Relaxed surfaces of Zr3Rh2In3 (P-62m)

Miller indices refer to the conventional cell with roughly a = 7.5 Å, c = 3.3 Å. A slab's termination, or an adsorbate's site, needn't be the most stable one. Unless it was free, the lattice is the bulk crystal's, which may come from another functional.

A (10-10) slab (12 In, 8 Rh and 12 Zr atoms), relaxed in r2SCAN:
32
Lattice="3.344 0 0 0 14.8776 0 0 0 27.8844" pbc="T T F"
In 1.672 9.198 7.464
Zr 0 11.737 7.896
In 1.672 6.481 8.884
In 1.672 14.179 8.886
Rh 1.672 3.748 9.716
Rh 1.672 11.151 9.731
Zr 0 1.639 10.234
Zr 0 8.893 10.266
Zr 0 5.194 11.2
Zr 0 12.779 11.264
Rh 1.672 0.041 11.769
Rh 1.672 7.383 11.771
In 1.672 2.846 12.445
In 1.672 10.285 12.46
Zr 0 0.578 13.942
In 1.672 5.435 13.942
Zr 0 8.002 13.942
In 1.672 12.919 13.942
In 1.672 2.846 15.439
In 1.672 10.285 15.424
Rh 1.672 0.041 16.115
Rh 1.672 7.383 16.114
Zr 0 12.779 16.621
Zr 0 5.194 16.684
Zr 0 8.893 17.619
Zr 0 1.639 17.651
Rh 1.672 3.748 18.168
Rh 1.672 11.151 18.153
In 1.672 6.481 19
In 1.672 14.179 18.999
Zr 0 11.737 19.988
In 1.672 9.198 20.42

A (10-10) slab (6 In, 4 Rh and 6 Zr atoms), relaxed in r2SCAN with the first 6 atoms held:
16
Lattice="3.344 0 0 0 7.4388 0 0 0 26.3855" pbc="T T F"
Zr 0 5.294 11.214
Rh 1.672 0 11.795
In 1.672 2.854 12.443
Zr 0 0.569 13.942
In 1.672 5.45 13.942
In 1.672 2.854 15.441
In 1.672 1.704 7.372
Zr 0 4.153 7.798
In 1.672 6.571 8.837
Rh 1.672 3.674 9.689
Zr 0 1.489 10.215
Rh 1.672 0.029 16.109
Zr 0 5.197 16.681
Zr 0 1.633 17.638
Rh 1.672 3.795 18.179
In 1.672 6.633 18.936

A (11-20) slab (9 In, 6 Rh and 9 Zr atoms), relaxed in r2SCAN with the first 8 atoms held:
24
Lattice="3.344 0 0 0 12.8844 0 0 0 25.2928" pbc="T T F"
In 1.672 4.943 11.219
In 1.672 7.941 11.219
In 1.672 0 12.343
Zr 0 2.728 12.498
Zr 0 10.156 12.498
Zr 0 6.442 13.504
Rh 1.672 4.295 14.073
Rh 1.672 8.59 14.073
In 1.672 1.542 7.459
In 1.672 11.343 7.459
In 1.672 6.442 8.49
Zr 0 3.668 8.905
Zr 0 9.216 8.905
Zr 0 0 9.72
Rh 1.672 2.148 10.33
Rh 1.672 10.736 10.33
In 1.672 1.486 14.884
In 1.672 11.398 14.884
Zr 0 3.665 16.184
In 1.672 6.442 16.207
Zr 0 9.22 16.184
Zr 0 0 17.053
Rh 1.672 2.073 17.644
Rh 1.672 10.812 17.644

A (11-21) slab (15 In, 10 Rh and 15 Zr atoms), relaxed in r2SCAN with the first 13 atoms held:
40
Lattice="8.1559 0 0 -2.0213 7.9014 0 0 0 26.2764" pbc="T T F"
In 5.588 7.198 11.316
Rh 3.428 0.913 12.473
Rh 0.035 3.547 12.473
Zr 6.069 1.761 12.664
Zr 0.202 6.316 12.664
In 5.588 4.753 13.052
In 3.22 6.592 13.052
Zr 2.677 3.447 13.336
In 0.825 1.062 13.803
Rh 4.799 2.679 14.96
Rh 1.406 5.313 14.96
Zr 3.594 0.181 15.15
Zr -0.716 3.527 15.15
Rh 6.768 5.012 7.615
Rh 3.178 7.799 7.615
In 2.778 1.239 7.907
Zr 5.644 2.559 7.881
In 0.512 2.999 7.907
Zr 1.081 6.102 7.881
In 4.111 5.295 8.276
Zr 6.009 7.739 8.421
Rh 6.877 1.772 9.983
Rh 0.012 7.102 9.983
Zr 6.979 4.566 10.1
Zr 2.694 7.893 10.1
In 4.225 3.016 10.561
In 1.875 4.84 10.561
Zr 1.34 1.727 10.839
In 6.62 0.451 15.52
In -1.204 6.525 15.52
Zr 4.062 5.231 15.775
In 2.184 2.813 16.353
Zr 4.976 1.979 17.534
Rh 6.198 4.459 17.451
Zr 0.684 5.311 17.534
Rh 2.784 7.11 17.451
In 2.172 0.307 18.07
In -0.241 2.18 18.07
Zr 5.405 6.962 18.114
In 3.56 4.586 18.693

A (21-30) slab (15 In, 10 Rh and 15 Zr atoms), relaxed in r2SCAN with the first 13 atoms held:
40
Lattice="3.344 0 0 0 19.6812 0 0 0 25.9903" pbc="T T F"
Zr 0 18.11 10.966
Rh 1.672 5.623 11.186
Zr 0 10.816 12.37
In 1.672 3.041 12.564
In 1.672 8.108 12.732
Zr 0 14.653 12.656
Rh 1.672 16.87 12.809
In 1.672 0.097 13.13
Zr 0 5.458 13.401
Rh 1.672 12.652 13.62
Zr 0 17.845 14.805
In 1.672 10.07 14.999
Zr 0 2.001 15.091
In 1.672 8.702 7.645
In 1.672 13.716 7.713
Zr 0 16.558 7.783
Zr 0 0.757 7.919
Rh 1.672 2.825 8.022
In 1.672 5.677 8.146
Zr 0 11.053 8.679
Rh 1.672 18.341 8.676
Zr 0 3.746 9.927
Zr 0 7.553 10.165
In 1.672 15.672 10.163
In 1.672 1.076 10.364
Rh 1.672 9.825 10.365
In 1.672 12.762 10.689
In 1.672 15.148 15.234
Rh 1.672 4.245 15.295
In 1.672 7.18 15.518
Zr 0 12.416 15.844
Rh 1.672 0.024 16.049
Zr 0 5.328 17.207
Zr 0 9.047 17.421
Rh 1.672 11.283 17.594
In 1.672 17.038 17.693
In 1.672 2.617 17.779
Zr 0 19.662 17.992
In 1.672 14.018 18.162
Rh 1.672 7.111 18.377

A (20-21) slab (15 In, 10 Rh and 15 Zr atoms), relaxed in r2SCAN with the first 14 atoms held:
40
Lattice="7.4388 0 0 3.7194 9.286 0 0 0 25.8261" pbc="T T F"
In 8.304 2.573 10.899
Zr 3.15 4.817 10.98
In 8.304 7.061 11.06
Zr 5.864 9.118 11.335
Rh 3.719 2.123 11.366
In 5.708 6.021 12.14
Rh 7.439 0.633 12.913
Zr 5.864 2.924 12.945
In 8.304 4.981 13.219
Zr 3.15 7.225 13.3
In 4.585 0.183 13.38
Zr 2.144 2.24 13.655
Rh 3.719 4.531 13.686
In 5.708 8.429 14.46
In 5.671 1.137 7.599
Zr 9.633 7.395 8.427
In 0.896 0.128 8.466
Rh 3.611 5.042 8.483
In 8.314 4.692 8.641
Zr 3.165 2.3 8.819
Rh 7.437 8.925 9.021
Zr 5.821 6.625 9.107
In 5.757 3.573 9.618
Rh 3.73 7.504 10.542
Zr 5.832 0.497 10.666
Rh 7.421 3.031 15.255
Zr 5.897 5.342 15.282
In 8.293 7.399 15.493
Zr 6.869 0.341 15.64
In 4.545 2.581 15.73
Zr 2.102 4.638 15.998
Rh 3.709 6.923 16.025
In 2.006 1.536 16.914
Rh 7.417 5.492 17.495
Zr 5.793 7.786 17.494
Zr 6.846 2.875 17.758
In 4.56 0.444 17.961
Rh 7.319 0.156 18.135
In 4.551 5.006 18.112
Zr 9.629 7.06 18.124
